Relaxed structures: Pnma IrSi(010) on P-3m1 CaCd2P2(10-11)

3 cells of IrSi(010) on 3 of CaCd2P2(10-11), with [101] along [2-1-1-3]; the film is strained by +2.2% and −3.8% in the plane and +2.2% along its normal. The learned potential PET-MAD placed the film on the substrate, for up to three pairs of terminations. DFT then relaxed up to 6 Å on each side of the interface, with the rest of the substrate held and the rest of the film rigid, and the same atoms of each slab alone.

The interface (21 Ca, 42 Cd, 48 Ir, 42 P and 48 Si atoms), relaxed in r2SCAN+rVV10:
201
Lattice="2.1387 7.9293 0 -12.8321 0 0 0 0 48" pbc="T T F"
Cd -8.553 2.086 6.866
Cd -4.276 2.086 6.866
Cd 0.002 2.086 6.866
P -10.691 3.47 7.056
P -6.414 3.47 7.056
P -2.136 3.47 7.056
Ca -8.556 5.499 7.493
Ca -4.279 5.499 7.493
Ca -0.002 5.499 7.493
P -10.696 7.533 7.645
P -6.418 7.533 7.645
P -2.141 7.533 7.645
Cd -10.695 0.779 8.532
Cd -6.417 0.779 8.532
Cd -2.14 0.779 8.532
Cd -10.693 3.776 9.647
Cd -6.415 3.776 9.647
Cd -2.138 3.776 9.647
P -8.554 5.116 10.401
P -4.276 5.116 10.401
P 0.001 5.116 10.401
Ca -10.694 7.194 10.705
Ca -6.417 7.194 10.705
Ca -2.139 7.194 10.705
P -10.694 1.353 11.042
P -6.417 1.353 11.042
P -2.139 1.353 11.042
Cd -8.555 2.676 11.693
Cd -4.277 2.676 11.693
Cd 0 2.676 11.693
Cd -8.555 5.537 12.974
Cd -4.277 5.537 12.974
Cd 0 5.537 12.974
P -10.693 6.874 13.664
P -6.416 6.874 13.664
P -2.139 6.874 13.664
Ca -10.693 1.007 13.971
Ca -6.416 1.007 13.971
Ca -2.139 1.007 13.971
P -8.555 3.07 14.278
P -4.277 3.07 14.278
P 0 3.07 14.278
Cd -10.693 4.406 14.968
Cd -6.416 4.406 14.968
Cd -2.139 4.406 14.968
Cd -10.693 7.268 16.249
Cd -6.416 7.268 16.249
Cd -2.139 7.268 16.249
P -10.693 0.675 16.94
P -6.416 0.675 16.94
P -2.139 0.675 16.94
Ca -8.555 2.738 17.247
Ca -4.277 2.738 17.247
Ca 0 2.738 17.247
P -10.693 4.8 17.553
P -6.416 4.8 17.553
P -2.139 4.8 17.553
Cd -8.555 6.137 18.243
Cd -4.277 6.137 18.243
Cd 0 6.137 18.243
Cd -10.693 1.069 19.525
Cd -6.416 1.069 19.525
Cd -2.139 1.069 19.525
P -8.555 2.406 20.215
P -4.277 2.406 20.215
P 0 2.406 20.215
Ca -10.693 4.468 20.522
Ca -6.416 4.468 20.522
Ca -2.139 4.468 20.522
P -8.555 6.531 20.828
P -4.277 6.531 20.828
P 0 6.531 20.828
Cd -10.693 7.867 21.519
Cd -6.416 7.867 21.519
Cd -2.139 7.867 21.519
Cd -8.555 2.8 22.8
Cd -4.277 2.8 22.8
Cd 0 2.8 22.8
P -2.14 4.242 23.294
P -6.421 4.119 23.526
P -10.716 4.061 23.618
Ca -8.563 6.163 23.844
Ca -4.256 6.206 23.755
Ca -0.005 6.257 23.768
P -8.529 0.328 24.099
P -0.001 0.317 24.087
P -4.185 0.426 24.133
Cd -6.377 1.663 24.812
Cd -10.694 1.608 24.905
Cd -2.035 1.763 25.011
Cd -2.077 4.614 25.782
Cd -6.377 4.489 26.111
Cd -10.895 4.67 26.176
P -4.243 5.669 26.825
P -8.561 5.742 26.92
Cd -0.208 3.024 27.047
P -0.186 6.006 26.955
Ca -10.599 7.638 26.961
Ca -6.328 7.803 26.99
Ca -2.389 7.827 27.051
Cd -8.73 3.186 27.344
P -6.517 1.993 27.512
P -10.784 1.619 27.651
P -2.036 1.162 27.862
Cd -3.513 3.533 28.008
Ir -11.358 3.634 29.244
Si -0.377 5.207 29.256
Ir -9.1 5.613 29.286
Si -4.163 6.076 29.294
Si -10.437 0.105 29.472
Ir -1.341 2.934 29.55
Ir -6.387 0.469 29.555
Ir -3.574 1.221 29.648
Si -5.555 2.644 29.564
Ir -6.493 6.548 29.551
Si -1.129 0.567 29.734
Si -9.109 3.411 29.946
Ir -2.45 5.225 30.716
Si -11.097 5.384 30.935
Si 0.373 2.29 31.048
Ir -5.189 4.415 31.014
Ir -0.177 6.902 30.972
Si -2.562 7.535 31.005
Ir -10.148 7.703 31.049
Si -8.231 0.254 31.132
Si -3.245 3.017 31.145
Si -7.532 5.042 31.108
Ir -10.162 1.721 31.242
Ir -7.4 2.574 31.238
Ir -3.484 1.165 32.621
Ir -1.277 3.04 32.609
Ir -6.239 0.354 32.657
Si -1.121 0.578 32.713
Si -5.388 2.657 32.736
Si -0.448 5.289 32.718
Si -3.869 5.867 32.668
Ir -11.35 3.852 32.791
Ir -9.101 5.649 32.797
Ir -6.305 6.467 32.783
Si -8.241 7.875 32.844
Si -9.004 3.299 32.887
Ir -0.205 7.001 34.348
Si -8.204 0.247 34.418
Ir -10.172 1.708 34.388
Si 0.262 2.293 34.379
Ir -7.362 2.505 34.37
Si -3.206 2.853 34.377
Ir -5.142 4.321 34.37
Si -7.505 4.939 34.433
Ir -2.398 5.148 34.407
Si -11.11 5.55 34.42
Si -2.569 7.562 34.369
Ir -10.276 7.813 34.353
Si -10.404 0.023 36.067
Ir -6.206 0.396 36.064
Si -1.102 0.607 36.065
Ir -3.444 1.207 36.062
Si -5.414 2.666 36.067
Ir -1.216 3.039 36.064
Si -8.944 3.25 36.065
Ir -11.286 3.85 36.062
Si -0.423 5.309 36.067
Ir -9.058 5.683 36.064
Si -3.953 5.893 36.065
Ir -6.296 6.493 36.062
Ir -10.185 1.671 37.718
Ir -7.435 2.519 37.708
Ir -5.195 4.314 37.718
Ir -2.445 5.162 37.708
Ir -0.204 6.957 37.718
Ir -10.287 7.806 37.708
Si -8.214 0.212 37.753
Si 0.285 2.317 37.758
Si -3.224 2.855 37.753
Si -7.557 4.96 37.758
Si -11.066 5.498 37.753
Si -2.567 7.603 37.758
Si -10.385 0.096 39.504
Si -1.022 0.57 39.504
Si -5.395 2.739 39.504
Si -8.864 3.213 39.504
Si -0.404 5.382 39.504
Si -3.873 5.856 39.504
Ir -6.142 0.397 39.556
Ir -3.398 1.262 39.552
Ir -1.151 3.04 39.556
Ir -11.24 3.905 39.552
Ir -8.993 5.683 39.556
Ir -6.25 6.548 39.552
Si -8.169 0.397 41.011
Si 0.462 2.24 41.008
Si -3.179 3.04 41.011
Si -7.38 4.884 41.008
Si -11.021 5.684 41.011
Si -2.39 7.527 41.008
Ir -9.997 1.778 41.075
Ir -7.234 2.605 41.066
Ir -5.007 4.421 41.075
Ir -2.243 5.248 41.066
Ir -0.017 7.064 41.075
Ir -10.085 7.891 41.066

The strained slab of Pnma IrSi(010) alone (48 Ir and 48 Si atoms), relaxed in r2SCAN+rVV10:
96
Lattice="2.1387 7.9293 0 -12.8321 0 0 0 0 25.6" pbc="T T F"
Ir -6.367 0.325 7.023
Ir -3.607 1.137 7.017
Ir -1.377 2.968 7.022
Ir -11.449 3.779 7.017
Ir -9.219 5.611 7.023
Ir -6.459 6.423 7.017
Si -1.222 0.689 7.061
Si -5.416 2.544 7.064
Si -9.064 3.333 7.061
Si -0.425 5.187 7.064
Si -4.074 5.976 7.061
Si -8.268 7.831 7.064
Ir -10.148 1.699 8.523
Ir -7.404 2.552 8.509
Ir -5.158 4.342 8.522
Ir -2.414 5.195 8.508
Ir -0.168 6.985 8.522
Ir -10.256 7.838 8.508
Si -8.191 0.202 8.587
Si 0.275 2.345 8.591
Si -3.2 2.845 8.587
Si -7.566 4.988 8.591
Si -11.042 5.488 8.587
Si -2.576 7.631 8.591
Si -10.395 0.042 10.296
Ir -6.199 0.403 10.305
Si -1.085 0.626 10.291
Ir -3.444 1.232 10.296
Si -5.405 2.685 10.296
Ir -1.209 3.046 10.305
Si -8.927 3.269 10.291
Ir -11.287 3.876 10.296
Si -0.415 5.328 10.296
Ir -9.051 5.689 10.305
Si -3.936 5.912 10.291
Ir -6.296 6.518 10.296
Ir -10.151 1.714 11.941
Ir -7.396 2.543 11.945
Ir -5.16 4.357 11.941
Ir -2.406 5.186 11.946
Ir -0.17 7 11.941
Ir -10.247 7.83 11.945
Si -8.201 0.255 11.967
Si 0.317 2.316 11.978
Si -3.211 2.898 11.967
Si -7.525 4.959 11.978
Si -11.053 5.541 11.967
Si -2.535 7.602 11.978
Si -10.387 0.051 13.646
Ir -6.19 0.424 13.643
Si -1.085 0.634 13.644
Ir -3.428 1.234 13.641
Si -5.397 2.694 13.646
Ir -1.199 3.067 13.643
Si -8.927 3.278 13.644
Ir -11.27 3.878 13.641
Si -0.407 5.337 13.646
Ir -9.041 5.71 13.643
Si -3.937 5.921 13.644
Ir -6.279 6.521 13.641
Si -8.198 0.24 15.332
Ir -10.168 1.698 15.296
Si 0.301 2.345 15.337
Ir -7.418 2.547 15.287
Si -3.207 2.883 15.332
Ir -5.178 4.342 15.296
Si -7.54 4.988 15.337
Ir -2.428 5.19 15.287
Si -11.049 5.526 15.332
Ir -0.188 6.985 15.296
Si -2.55 7.631 15.337
Ir -10.27 7.833 15.287
Si -10.368 0.123 17.083
Ir -6.125 0.425 17.134
Si -1.005 0.597 17.083
Ir -3.382 1.29 17.131
Si -5.378 2.766 17.083
Ir -1.135 3.068 17.134
Si -8.847 3.24 17.083
Ir -11.224 3.933 17.131
Si -0.388 5.41 17.083
Ir -8.977 5.711 17.134
Si -3.857 5.883 17.083
Ir -6.233 6.576 17.131
Si -8.153 0.425 18.59
Si 0.478 2.268 18.587
Ir -7.217 2.633 18.645
Si -3.163 3.068 18.59
Si -7.363 4.911 18.587
Ir -2.227 5.276 18.645
Si -11.004 5.711 18.59
Si -2.373 7.554 18.587
Ir -10.069 7.919 18.645
Ir -9.981 1.806 18.654
Ir -4.99 4.449 18.654
Ir 0 7.092 18.654
